Relaxed structures: Fd-3m MgCu2(110) on F-43m AlAs(110)

2 cells of MgCu2(110) on 3 of AlAs(110), with [001] along [1-1-2]; the film is strained by +0.0% and +0.0% in the plane and +0.2% along its normal. The learned potential PET-MAD placed the film on the substrate, for up to three pairs of terminations. DFT then relaxed up to 6 Å on each side of the interface, with the rest of the substrate held and the rest of the film rigid, and the same atoms of each slab alone.

The interface (27 Al, 27 As, 40 Cu and 20 Mg atoms), relaxed in r2SCAN+rVV10:
114
Lattice="4.0073 5.6672 0 -8.0146 5.6672 0 0 0 43.2" pbc="T T F"
As -2.008 4.08 7.477
As 2 4.08 7.477
As -2.008 9.747 7.477
Al -4.011 5.238 8.156
Al -0.003 5.238 8.156
Al -4.011 10.905 8.156
Al -2.003 2.849 9.599
Al 2.004 2.848 9.599
Al -2.003 8.516 9.599
As -0.001 1.425 9.712
As -4.008 7.093 9.712
As -0.001 7.093 9.712
As -2.003 4.222 11.675
As 2.005 4.222 11.675
Al -4.006 5.652 11.715
Al 0.001 5.652 11.715
As -2.003 9.889 11.675
Al -4.006 11.32 11.715
As 0 1.417 13.698
Al -2.004 2.834 13.698
Al 2.004 2.834 13.698
As -4.007 7.084 13.698
As 0 7.084 13.698
Al -2.004 8.501 13.698
Al 0 0 15.702
As -6.011 4.25 15.702
As -2.004 4.25 15.702
As 2.004 4.25 15.702
Al -4.007 5.667 15.702
Al 0 5.667 15.702
As 0 1.417 17.705
Al -2.004 2.834 17.705
Al 2.004 2.834 17.705
As -4.007 7.084 17.705
As 0 7.084 17.705
Al -2.004 8.501 17.705
As -1.966 4.297 19.644
Al -4.016 5.622 19.645
As 1.995 4.242 19.722
Al 0.033 5.689 19.719
Al 3.991 5.654 19.718
As -2.023 9.908 19.712
Al -1.987 2.886 21.605
As -4.01 7.052 21.588
As 0.025 7.147 21.694
Al -6.02 8.441 21.688
Al -2.027 8.492 21.715
As -0.012 1.362 21.788
As -2.057 4.347 23.637
Al -4.222 5.768 23.653
As -2.156 9.784 23.814
As 2.081 3.831 23.899
Cu -0.846 2.231 24.044
Al 3.833 5.591 24.036
Al 0.755 6.936 24.043
Cu -0.061 4.697 24.917
Cu -3.971 3.555 24.976
Cu -4.3 7.771 25.024
Cu 2.002 5.811 25.926
Mg -2.519 5.831 26.111
Cu -2.082 8.562 26.059
Mg 1.393 2.837 26.269
Mg -1.71 2.895 26.349
Mg -5.552 5.654 26.257
Cu -0.104 7.067 26.268
Cu -4.099 9.928 26.264
Cu -0.075 0.745 27.288
Cu -4.107 3.567 27.439
Cu -0.006 4.958 27.402
Cu -4.02 7.818 27.444
Cu -0.081 2.832 28.596
Cu -2.066 4.297 28.623
Mg 2.437 4.277 28.612
Cu -4.067 5.677 28.632
Cu -6.079 7.098 28.565
Mg -1.572 7.106 28.606
Mg 1.425 7.075 28.642
Mg -2.574 9.938 28.622
Cu -0.065 0.716 29.819
Cu -4.067 3.556 29.871
Cu -0.057 4.96 29.853
Cu -4.09 7.794 29.866
Mg -1.571 2.845 31.071
Mg 1.434 2.845 31.071
Mg -5.579 5.679 31.071
Mg -2.573 5.679 31.071
Cu 1.935 5.679 31.071
Cu -0.069 7.096 31.071
Cu -2.072 8.512 31.071
Cu -4.076 9.929 31.071
Cu -0.068 0.722 32.298
Cu -4.076 3.555 32.298
Cu -0.07 4.972 32.3
Cu -4.078 7.806 32.3
Mg 2.448 4.279 33.432
Mg -1.559 7.113 33.432
Mg 1.42 7.075 33.429
Mg -2.587 9.908 33.429
Cu -0.07 2.847 33.486
Cu -2.073 4.263 33.488
Cu -4.078 5.681 33.486
Cu -6.08 7.096 33.488
Cu -0.018 0.799 34.817
Cu -4.025 3.633 34.817
Cu -0.125 4.892 34.821
Cu -4.133 7.726 34.821
Cu 1.933 5.68 35.747
Cu -0.073 7.097 35.747
Cu -2.074 8.513 35.747
Cu -4.08 9.931 35.747
Mg -1.633 2.767 35.824
Mg 1.484 2.921 35.824
Mg -5.64 5.6 35.824
Mg -2.524 5.755 35.824

The strained slab of Fd-3m MgCu2(110) alone (40 Cu and 20 Mg atoms), relaxed in r2SCAN+rVV10:
60
Lattice="4.0073 5.6672 0 -8.0146 5.6672 0 0 0 24" pbc="T T F"
Cu -0.008 0.817 6.623
Cu -4.015 3.65 6.623
Cu -0.133 4.889 6.624
Cu -4.141 7.724 6.623
Mg -1.608 2.804 7.669
Mg 1.467 2.902 7.67
Mg -5.616 5.637 7.669
Mg -2.54 5.736 7.668
Cu 1.934 5.686 7.735
Cu -0.07 7.103 7.734
Cu -2.074 8.52 7.734
Cu -4.077 9.937 7.734
Cu -0.065 0.733 8.938
Cu -4.073 3.567 8.938
Cu -0.073 4.972 8.938
Cu -4.081 7.805 8.938
Cu -0.069 2.852 10.152
Cu -2.073 4.269 10.152
Mg 2.435 4.267 10.162
Cu -4.076 5.686 10.152
Cu -6.08 7.103 10.152
Mg -1.573 7.1 10.162
Mg 1.435 7.104 10.162
Mg -2.572 9.938 10.162
Cu -0.069 0.724 11.365
Cu -4.077 3.558 11.365
Cu -0.067 4.979 11.365
Cu -4.074 7.813 11.365
Mg -1.57 2.851 12.605
Mg 1.435 2.851 12.605
Mg -5.578 5.685 12.605
Mg -2.572 5.685 12.605
Cu 1.936 5.685 12.605
Cu -0.068 7.102 12.605
Cu -2.071 8.518 12.605
Cu -4.075 9.935 12.605
Cu -0.067 0.728 13.833
Cu -4.075 3.561 13.833
Cu -0.069 4.978 13.834
Cu -4.077 7.812 13.834
Cu -0.069 2.853 15.021
Cu -2.072 4.269 15.023
Mg 2.449 4.285 14.966
Cu -4.077 5.687 15.021
Cu -6.079 7.102 15.023
Mg -1.558 7.119 14.966
Mg 1.421 7.081 14.964
Mg -2.586 9.914 14.964
Cu -0.017 0.805 16.351
Cu -4.024 3.639 16.351
Cu -0.124 4.898 16.356
Cu -4.132 7.732 16.356
Cu 1.934 5.686 17.282
Cu -0.072 7.103 17.281
Cu -2.073 8.519 17.282
Cu -4.079 9.937 17.281
Mg -1.632 2.773 17.358
Mg 1.484 2.927 17.359
Mg -5.639 5.606 17.358
Mg -2.523 5.761 17.359

The interface (27 Al, 27 As, 40 Cu and 20 Mg atoms), relaxed in r2SCAN+rVV10:
114
Lattice="4.0073 5.6672 0 -8.0146 5.6672 0 0 0 43.2" pbc="T T F"
As -2.008 4.08 7.064
As 2 4.08 7.064
As -2.008 9.747 7.064
Al -4.011 5.238 7.744
Al -0.003 5.238 7.744
Al -4.011 10.905 7.744
Al -2.003 2.849 9.186
Al 2.004 2.848 9.186
Al -2.003 8.516 9.186
As -0.001 1.425 9.3
As -4.008 7.093 9.3
As -0.001 7.093 9.3
As -2.003 4.222 11.263
As 2.005 4.222 11.263
Al -4.006 5.652 11.303
Al 0.001 5.652 11.303
As -2.003 9.889 11.263
Al -4.006 11.32 11.303
As 0 1.417 13.286
Al -2.004 2.834 13.286
Al 2.004 2.834 13.286
As -4.007 7.084 13.286
As 0 7.084 13.286
Al -2.004 8.501 13.286
Al 0 0 15.289
As -6.011 4.25 15.289
As -2.004 4.25 15.289
As 2.004 4.25 15.289
Al -4.007 5.667 15.289
Al 0 5.667 15.289
As 0 1.417 17.293
Al -2.004 2.834 17.293
Al 2.004 2.834 17.293
As -4.007 7.084 17.293
As 0 7.084 17.293
Al -2.004 8.501 17.293
As -2.022 4.282 19.243
Al 0.008 5.618 19.218
Al -0.001 0.023 19.335
As -6.024 4.273 19.296
As 2.029 4.255 19.259
Al -4.019 5.696 19.352
As -0.002 7.109 21.12
Al -1.976 2.801 21.157
Al -6.021 8.431 21.176
Al -2.019 8.501 21.274
As -0.008 1.364 21.43
As -4.003 7.053 21.433
Al -0.048 5.624 23.032
As 1.936 4.143 23.194
As -2.087 4.163 23.219
As -1.774 9.708 23.375
Al -0.007 2.562 23.743
Al -4.094 5.907 23.71
Cu -3.98 10.549 24.177
Cu -0.188 7.699 24.283
Cu -1.941 2.799 25.335
Cu -6.001 5.625 25.436
Cu -3.976 4.138 25.537
Mg 1.61 5.741 25.46
Mg -5.565 8.375 25.482
Mg -2.492 8.444 25.549
Mg -1.462 5.607 25.554
Cu 0.003 1.276 25.673
Cu -3.932 6.379 26.408
Cu 0.02 3.475 26.66
Cu 0.105 7.696 26.703
Cu -3.977 10.472 26.68
Mg -1.472 1.341 27.933
Cu 2.026 4.149 27.859
Mg -5.463 4.163 27.908
Mg -2.483 4.17 27.88
Cu 0.039 5.558 27.892
Mg -6.44 6.959 27.907
Cu -1.97 6.985 27.859
Cu -3.987 8.376 27.868
Cu 0.042 3.435 29.125
Cu -3.978 6.258 29.051
Cu 0.026 7.682 29.116
Cu -3.974 10.505 29.111
Cu 0.038 1.3 30.34
Cu -1.966 2.717 30.34
Cu -3.97 4.133 30.34
Cu -5.973 5.55 30.34
Mg -1.465 5.55 30.34
Mg 1.54 5.55 30.34
Mg -5.472 8.384 30.34
Mg -2.467 8.384 30.34
Cu 0.027 7.663 31.535
Cu -3.98 10.497 31.535
Cu 0.031 3.419 31.573
Cu -3.977 6.253 31.573
Mg -1.453 1.317 32.727
Mg -2.461 4.14 32.747
Mg -5.46 4.151 32.727
Mg -6.468 6.974 32.747
Cu 2.028 4.128 32.763
Cu 0.034 5.539 32.765
Cu -1.979 6.962 32.763
Cu -3.974 8.373 32.765
Cu 0.029 7.672 33.939
Cu -3.978 10.505 33.939
Cu 0.068 3.472 34.084
Cu -3.94 6.305 34.084
Cu 0.04 1.304 35.119
Cu -1.966 2.722 35.118
Cu -3.968 4.138 35.119
Cu -5.973 5.555 35.118
Mg -1.501 5.506 35.19
Mg 1.582 5.616 35.2
Mg -5.508 8.339 35.19
Mg -2.425 8.449 35.2
Cu -0.024 7.593 36.254
Cu -4.032 10.426 36.254

The strained slab of Fd-3m MgCu2(110) alone (40 Cu and 20 Mg atoms), relaxed in r2SCAN+rVV10:
60
Lattice="4.0073 5.6672 0 -8.0146 5.6672 0 0 0 25.6" pbc="T T F"
Cu -4.016 10.474 6.85
Cu -0.009 7.64 6.85
Mg -1.51 5.518 7.888
Mg 1.581 5.639 7.91
Mg -5.517 8.351 7.888
Mg -2.426 8.473 7.91
Cu 0.035 1.342 8.015
Cu -1.953 2.747 8.015
Cu -3.972 4.176 8.015
Cu -5.96 5.581 8.014
Cu 0.078 3.512 9.024
Cu -3.929 6.346 9.023
Cu 0.031 7.696 9.15
Cu -3.975 10.528 9.15
Cu 2.037 4.153 10.345
Cu 0.031 5.571 10.345
Cu -1.971 6.987 10.345
Cu -3.976 8.405 10.346
Mg -1.459 1.336 10.38
Mg -5.466 4.17 10.38
Mg -2.458 4.174 10.362
Mg -6.465 7.008 10.362
Cu 0.035 3.449 11.546
Cu -3.972 6.282 11.546
Cu 0.033 7.697 11.571
Cu -3.974 10.531 11.571
Cu 0.037 1.325 12.804
Cu -1.967 2.742 12.804
Cu -3.971 4.159 12.804
Cu -5.974 5.575 12.804
Mg -1.466 5.575 12.804
Mg 1.539 5.575 12.804
Mg -5.473 8.409 12.804
Mg -2.468 8.409 12.804
Cu 0.03 3.444 14.037
Cu -3.978 6.278 14.037
Cu 0.026 7.688 13.999
Cu -3.981 10.522 13.999
Mg -1.454 1.342 15.191
Mg -5.461 4.176 15.191
Mg -2.462 4.165 15.211
Cu 2.027 4.153 15.227
Cu 0.033 5.564 15.229
Mg -6.469 6.999 15.211
Cu -1.98 6.987 15.227
Cu -3.974 8.398 15.229
Cu 0.028 7.697 16.403
Cu -3.979 10.53 16.403
Cu 0.067 3.497 16.548
Cu -3.941 6.33 16.548
Cu 0.039 1.329 17.583
Cu -1.967 2.747 17.582
Cu -3.969 4.163 17.583
Cu -5.974 5.58 17.582
Mg -1.502 5.531 17.654
Mg 1.581 5.641 17.664
Mg -5.509 8.364 17.654
Mg -2.426 8.474 17.664
Cu -0.025 7.618 18.718
Cu -4.033 10.451 18.718

The interface (27 Al, 27 As, 40 Cu and 20 Mg atoms), relaxed in r2SCAN+rVV10:
114
Lattice="4.0073 5.6672 0 -8.0146 5.6672 0 0 0 43.2" pbc="T T F"
As -2.008 4.08 7.103
As 2 4.08 7.103
As -2.008 9.747 7.103
Al -4.011 5.238 7.782
Al -0.003 5.238 7.782
Al -4.011 10.905 7.782
Al -2.003 2.849 9.225
Al 2.004 2.848 9.225
Al -2.003 8.516 9.225
As -0.001 1.425 9.338
As -4.008 7.093 9.338
As -0.001 7.093 9.338
As -2.003 4.222 11.302
As 2.005 4.222 11.302
Al -4.006 5.652 11.341
Al 0.001 5.652 11.341
As -2.003 9.889 11.302
Al -4.006 11.32 11.341
As 0 1.417 13.324
Al -2.004 2.834 13.324
Al 2.004 2.834 13.324
As -4.007 7.084 13.324
As 0 7.084 13.324
Al -2.004 8.501 13.324
Al 0 0 15.328
As -6.011 4.25 15.328
As -2.004 4.25 15.328
As 2.004 4.25 15.328
Al -4.007 5.667 15.328
Al 0 5.667 15.328
As 0 1.417 17.332
Al -2.004 2.834 17.332
Al 2.004 2.834 17.332
As -4.007 7.084 17.332
As 0 7.084 17.332
Al -2.004 8.501 17.332
As 2.001 4.249 19.333
As -6 4.25 19.314
As -2.01 4.278 19.301
Al -4.002 11.307 19.297
Al -4.011 5.69 19.36
Al 0.003 5.679 19.37
As -0.003 1.442 21.242
Al -2.016 2.825 21.25
Al -5.988 8.476 21.314
Al -2.007 8.475 21.282
As -3.995 7.063 21.403
As 0.002 7.078 21.41
Al 3.966 5.63 23.148
As -5.99 4.242 23.247
As -1.922 4.201 23.24
As 1.921 4.184 23.343
Al -3.948 5.636 23.459
Al -0.013 5.858 23.607
Mg -2.472 2.719 25.344
Cu -2.068 5.624 25.299
Mg -1.663 8.335 25.329
Cu -6.035 8.436 25.332
Cu -0.081 4.087 25.406
Mg -6.461 5.671 25.489
Cu -4.073 7.013 25.477
Mg 2.489 5.535 25.565
Cu 0.016 6.391 26.252
Cu -0.016 1.944 26.483
Cu -4.024 4.839 26.5
Cu -4.065 9.1 26.613
Mg -1.538 4.152 27.747
Cu 1.951 6.977 27.745
Cu -0.035 8.403 27.705
Cu -2.029 9.824 27.744
Mg 1.402 4.135 27.796
Mg -5.546 7.035 27.825
Mg -2.499 6.971 27.771
Cu -4.046 11.218 27.82
Cu -0.056 6.271 28.908
Cu -0.056 2.032 28.962
Cu -4.043 4.87 28.955
Cu -4.02 9.11 29.016
Mg -2.545 2.739 30.208
Cu -0.041 4.156 30.208
Mg -6.553 5.572 30.208
Cu -2.044 5.572 30.208
Mg 2.464 5.572 30.208
Cu -4.048 6.989 30.208
Cu -6.052 8.406 30.208
Mg -1.543 8.406 30.208
Cu -0.045 2.028 31.416
Cu -4.052 4.862 31.416
Cu -0.039 6.286 31.417
Cu -4.047 9.119 31.417
Mg -1.543 4.156 32.623
Mg 1.46 4.154 32.622
Mg -5.551 6.99 32.623
Mg -2.548 6.987 32.622
Cu 1.962 6.991 32.633
Cu -0.043 8.408 32.632
Cu -2.045 9.825 32.633
Cu -4.05 11.242 32.632
Cu -0.041 2.035 33.842
Cu -4.049 4.869 33.842
Cu -0.043 6.283 33.843
Cu -4.05 9.116 33.843
Mg -2.52 2.782 35.112
Cu -0.042 4.158 35.068
Mg 2.43 5.532 35.114
Mg -6.527 5.615 35.112
Cu -2.046 5.573 35.068
Cu -4.05 6.992 35.068
Cu -6.053 8.407 35.068
Mg -1.578 8.366 35.114
Cu -0.118 1.93 36.168
Cu -4.125 4.764 36.168
Cu 0.026 6.388 36.17
Cu -3.981 9.222 36.17

The strained slab of Fd-3m MgCu2(110) alone (40 Cu and 20 Mg atoms), relaxed in r2SCAN+rVV10:
60
Lattice="4.0073 5.6672 0 -8.0146 5.6672 0 0 0 24" pbc="T T F"
Mg -2.478 2.804 6.578
Mg 2.414 5.472 6.578
Mg -6.486 5.637 6.578
Mg -1.594 8.305 6.579
Cu -0.032 4.138 6.682
Cu -2.035 5.555 6.683
Cu -4.039 6.971 6.683
Cu -6.043 8.388 6.682
Cu -0.081 1.943 7.622
Cu -4.088 4.776 7.622
Cu 0.018 6.333 7.622
Cu -3.99 9.167 7.622
Mg 1.463 4.125 8.989
Mg -1.525 4.15 8.989
Mg -5.532 6.984 8.989
Mg -2.545 6.958 8.99
Cu 1.973 6.972 8.956
Cu -0.031 8.388 8.956
Cu -2.035 9.805 8.956
Cu -4.038 11.222 8.956
Cu -0.03 2.014 10.145
Cu -4.037 4.848 10.145
Cu -0.032 6.261 10.145
Cu -4.039 9.095 10.145
Mg -2.535 2.721 11.4
Cu -0.03 4.138 11.4
Mg -6.542 5.554 11.4
Cu -2.034 5.554 11.4
Mg 2.475 5.554 11.4
Cu -4.037 6.971 11.4
Cu -6.041 8.388 11.4
Mg -1.533 8.388 11.4
Cu -0.034 2.01 12.609
Cu -4.041 4.844 12.609
Cu -0.029 6.268 12.61
Cu -4.036 9.101 12.61
Mg -1.533 4.138 13.816
Mg 1.47 4.135 13.814
Mg -5.54 6.972 13.816
Mg -2.537 6.969 13.814
Cu 1.973 6.973 13.825
Cu -0.032 8.39 13.825
Cu -2.035 9.807 13.825
Cu -4.04 11.223 13.825
Cu -0.031 2.017 15.035
Cu -4.038 4.851 15.035
Cu -0.032 6.265 15.036
Cu -4.04 9.098 15.036
Mg -2.509 2.764 16.305
Cu -0.032 4.14 16.261
Mg 2.44 5.514 16.306
Mg -6.517 5.597 16.305
Cu -2.035 5.555 16.261
Cu -4.039 6.973 16.261
Mg -1.567 8.347 16.306
Cu -6.043 8.389 16.261
Cu -0.108 1.912 17.361
Cu -4.115 4.745 17.361
Cu 0.037 6.37 17.362
Cu -3.971 9.204 17.362
